Relaxed structures: Fm-3m Au(111) on I41md NbP(101)

11 cells of Au(111) on 4 of NbP(101), with [2-31] along [13-1]; the film is strained by +1.4% and −3.0% in the plane and +1.1% along its normal. The learned potential PET-MAD placed the film on the substrate, for up to three pairs of terminations. DFT then relaxed up to 6 Å on each side of the interface, with the rest of the substrate held and the rest of the film rigid, and the same atoms of each slab alone.

The interface (Au55Nb32P32), relaxed in r2SCAN+rVV10:
119
Lattice="-5.0015 5.9381 0 -8.3358 -5.9381 0 0 0 38.4" pbc="T T F"
P -6.68 -4.17 7.464
P -8.348 1.768 7.464
P -5.013 1.768 7.464
P -1.679 1.768 7.464
Nb -11.667 -0.307 8.668
Nb -8.333 -0.307 8.668
Nb -4.998 -0.307 8.668
Nb -1.664 -0.307 8.668
Nb -8.336 -3.638 9.313
Nb -10.003 2.3 9.313
Nb -6.669 2.3 9.313
Nb -3.334 2.3 9.313
P -10.002 -1.768 9.816
P -6.667 -1.768 9.816
P -3.333 -1.768 9.816
P -5 4.17 9.816
P -11.671 0.981 10.7
P -8.337 0.981 10.7
P -5.003 0.981 10.7
P -1.668 0.981 10.7
Nb -11.669 -1.338 11.73
Nb -8.335 -1.338 11.73
Nb -5 -1.338 11.73
Nb -6.667 4.6 11.73
Nb -8.334 -4.527 12.542
Nb -10.001 1.411 12.542
Nb -6.667 1.411 12.542
Nb -3.332 1.411 12.542
P -10.003 -2.705 13.067
P -6.669 -2.705 13.067
P -8.336 3.233 13.067
P -5.002 3.233 13.067
P -11.67 0.03 13.867
P -8.336 0.03 13.867
P -5.001 0.03 13.867
P -1.667 0.03 13.867
Nb -8.332 -2.269 14.941
Nb -5 -2.272 14.935
Nb -6.669 3.666 14.938
Nb -3.335 3.667 14.942
Nb -8.339 -5.481 15.743
Nb -9.998 0.449 15.747
Nb -6.671 0.454 15.745
Nb -3.345 0.461 15.743
P -6.66 -3.656 16.239
P -10.004 -3.649 16.243
P -8.335 2.291 16.26
P -5.008 2.298 16.267
P -11.677 -0.925 17.075
P -8.31 -0.928 17.096
P -5.017 -0.931 17.07
P -1.687 -0.912 17.06
Nb -8.325 -3.244 18.073
Nb -5.019 -3.225 18.105
Nb -3.31 2.739 18.116
Nb -6.68 2.752 18.114
Nb -10.012 -0.531 18.871
Nb -6.624 -0.481 18.926
Nb -3.364 -0.464 18.863
Nb -5.05 5.395 18.885
P -6.676 -4.721 19.238
P -8.359 1.275 19.244
P -5.002 1.342 19.249
P -1.653 1.272 19.294
Au -6.908 -2.843 20.71
Au -9.769 -2.652 20.698
Au -6.915 4.09 20.77
Au -4.147 3.772 20.969
Au -4.853 -1.149 21.232
Au -8.219 -0.52 21.376
Au -3.217 1.061 21.442
Au -6.099 1.431 21.385
Au -8.993 2.217 21.357
Au -8.772 -5.342 21.509
Au -11.011 0.164 21.473
Au -5.944 3.363 23.51
Au -8.598 -3.567 23.646
Au -6.7 -1.514 23.553
Au -3.105 2.845 23.622
Au -3.783 -2.072 23.684
Au -9.66 -0.946 23.733
Au -7.766 1.189 23.739
Au -10.733 1.814 23.716
Au -12.522 -0.424 23.771
Au -2.03 0.104 23.776
Au -4.886 0.637 23.769
Au -7.303 -4.708 26.084
Au -5.484 -2.549 26.084
Au -8.364 -2.009 26.084
Au -11.243 -1.469 26.084
Au -3.665 -0.389 26.084
Au -6.545 0.151 26.084
Au -9.425 0.691 26.084
Au -1.847 1.77 26.084
Au -4.726 2.31 26.084
Au -7.606 2.85 26.084
Au -5.787 5.009 26.084
Au -8.876 -5.239 28.483
Au -7.057 -3.079 28.483
Au -9.937 -2.54 28.483
Au -2.358 -1.46 28.483
Au -5.238 -0.92 28.483
Au -8.118 -0.38 28.483
Au -10.997 0.16 28.483
Au -3.419 1.239 28.483
Au -6.299 1.779 28.483
Au -9.179 2.319 28.483
Au -4.48 3.938 28.483
Au -8.629 -3.615 30.944
Au -3.931 -1.996 30.944
Au -6.811 -1.456 30.944
Au -9.69 -0.916 30.944
Au -12.57 -0.376 30.944
Au -2.112 0.164 30.944
Au -4.992 0.704 30.944
Au -7.871 1.243 30.944
Au -10.751 1.783 30.944
Au -3.173 2.863 30.944
Au -6.053 3.403 30.944

The strained slab of Fm-3m Au(111) alone (Au55), relaxed in r2SCAN+rVV10:
55
Lattice="-5.0015 5.9381 0 -8.3358 -5.9381 0 0 0 23.04" pbc="T T F"
Au -8.797 -5.276 6.705
Au -6.979 -3.117 6.705
Au -9.858 -2.577 6.705
Au -2.28 -1.498 6.705
Au -5.16 -0.957 6.706
Au -8.04 -0.417 6.705
Au -10.92 0.122 6.705
Au -3.341 1.201 6.705
Au -6.221 1.742 6.706
Au -9.101 2.282 6.706
Au -4.402 3.901 6.705
Au -8.562 -3.648 9.137
Au -3.862 -2.03 9.137
Au -6.743 -1.489 9.137
Au -9.623 -0.949 9.137
Au -12.503 -0.409 9.137
Au -2.044 0.13 9.137
Au -4.923 0.669 9.137
Au -7.804 1.209 9.137
Au -10.684 1.75 9.137
Au -3.106 2.829 9.137
Au -5.984 3.369 9.137
Au -7.271 -4.724 11.524
Au -5.452 -2.565 11.524
Au -8.332 -2.025 11.524
Au -11.211 -1.485 11.524
Au -3.633 -0.405 11.524
Au -6.513 0.135 11.524
Au -9.392 0.674 11.524
Au -1.814 1.754 11.524
Au -4.694 2.294 11.524
Au -7.574 2.834 11.524
Au -5.755 4.993 11.524
Au -8.843 -5.255 13.922
Au -7.024 -3.096 13.922
Au -9.904 -2.556 13.922
Au -2.326 -1.476 13.922
Au -5.206 -0.936 13.922
Au -8.085 -0.396 13.922
Au -10.965 0.143 13.922
Au -3.387 1.223 13.922
Au -6.267 1.763 13.922
Au -9.146 2.303 13.922
Au -4.448 3.922 13.922
Au -8.597 -3.631 16.383
Au -3.899 -2.012 16.383
Au -6.778 -1.472 16.383
Au -9.658 -0.932 16.383
Au -12.537 -0.392 16.383
Au -2.08 0.148 16.383
Au -4.96 0.687 16.383
Au -7.839 1.227 16.383
Au -10.719 1.767 16.383
Au -3.141 2.847 16.383
Au -6.02 3.387 16.383

The interface (Au55Nb32P32), relaxed in r2SCAN+rVV10:
119
Lattice="-5.0015 5.9381 0 -8.3358 -5.9381 0 0 0 38.4" pbc="T T F"
Nb -11.67 -0.154 7.681
Nb -8.336 -0.154 7.681
Nb -5.002 -0.154 7.681
Nb -1.667 -0.154 7.681
Nb -8.333 -3.665 8.37
Nb -10 2.273 8.37
Nb -6.666 2.273 8.37
Nb -3.331 2.273 8.37
P -10.002 -1.756 8.636
P -6.667 -1.756 8.636
P -3.333 -1.756 8.636
P -5 4.182 8.636
P -11.669 1.038 9.728
P -8.335 1.038 9.728
P -5.001 1.038 9.728
P -1.666 1.038 9.728
Nb -11.669 -1.313 10.63
Nb -8.334 -1.313 10.63
Nb -5 -1.313 10.63
Nb -6.667 4.625 10.63
Nb -8.334 -4.49 11.529
Nb -10.001 1.448 11.529
Nb -6.667 1.448 11.529
Nb -3.332 1.448 11.529
P -10.003 -2.643 12.005
P -6.669 -2.643 12.005
P -8.336 3.295 12.005
P -5.002 3.295 12.005
P -11.67 0.03 12.816
P -8.336 0.03 12.816
P -5.001 0.03 12.816
P -1.667 0.03 12.816
Nb -8.336 -2.268 13.88
Nb -5.001 -2.268 13.88
Nb -6.669 3.67 13.88
Nb -3.334 3.67 13.88
Nb -8.336 -5.484 14.694
Nb -10.005 0.458 14.699
Nb -6.672 0.455 14.693
Nb -3.336 0.451 14.691
P -9.999 -3.656 15.176
P -6.663 -3.65 15.204
P -8.337 2.29 15.203
P -5.006 2.283 15.178
P -11.681 -0.917 16.024
P -8.332 -0.909 16.029
P -5.003 -0.911 16.037
P -1.675 -0.912 16.031
Nb -3.334 2.694 17.036
Nb -8.349 -3.223 17.069
Nb -4.997 -3.207 17.108
Nb -6.655 2.718 17.064
Nb -3.34 -0.46 17.928
Nb -10.002 -0.438 17.894
Nb -6.669 -0.431 17.916
Nb -4.996 5.453 17.924
P -6.705 -4.571 18.376
P -4.97 1.414 18.446
P -1.671 1.377 18.41
P -8.326 1.415 18.454
P -11.621 -1.937 19.047
P -8.349 -1.867 19.096
P -6.719 3.995 19.129
P -5.059 -1.876 19.177
Au -12.118 0.665 20.71
Au -7.469 2.052 20.81
Au -1.686 1.079 20.853
Au -4.621 1.504 20.896
Au -3.433 -1.087 20.958
Au -6.5 -0.557 20.993
Au -9.375 0.005 20.986
Au -5.478 4.367 21.107
Au -5.304 -3.228 21.199
Au -8.25 -2.723 21.277
Au -11.091 -2.229 21.287
Au -8.448 -4.425 23.418
Au -1.948 -0.593 23.378
Au -4.807 -0.092 23.372
Au -7.681 0.471 23.401
Au -10.575 1.008 23.415
Au -5.868 2.597 23.354
Au -6.622 -2.216 23.533
Au -9.535 -1.664 23.544
Au -3.006 2.035 23.457
Au -8.686 3.162 23.462
Au -4.089 4.824 23.494
Au -6.843 -3.873 25.836
Au -9.722 -3.333 25.836
Au -5.024 -1.714 25.836
Au -7.904 -1.174 25.836
Au -10.783 -0.634 25.836
Au -0.326 -0.094 25.836
Au -3.205 0.446 25.836
Au -6.085 0.985 25.836
Au -8.964 1.525 25.836
Au -4.266 3.145 25.836
Au -7.146 3.685 25.836
Au -5.27 -3.342 28.234
Au -8.15 -2.802 28.234
Au -11.029 -2.262 28.234
Au -3.451 -1.183 28.234
Au -6.331 -0.643 28.234
Au -9.21 -0.103 28.234
Au -12.09 0.437 28.234
Au -1.633 0.977 28.234
Au -4.512 1.517 28.234
Au -7.392 2.056 28.234
Au -5.573 4.216 28.234
Au -8.396 -4.426 30.695
Au -6.577 -2.267 30.695
Au -9.457 -1.727 30.695
Au -1.879 -0.647 30.695
Au -4.758 -0.107 30.695
Au -7.638 0.433 30.695
Au -10.518 0.972 30.695
Au -2.94 2.052 30.695
Au -5.819 2.592 30.695
Au -8.699 3.132 30.695
Au -4.001 4.751 30.695
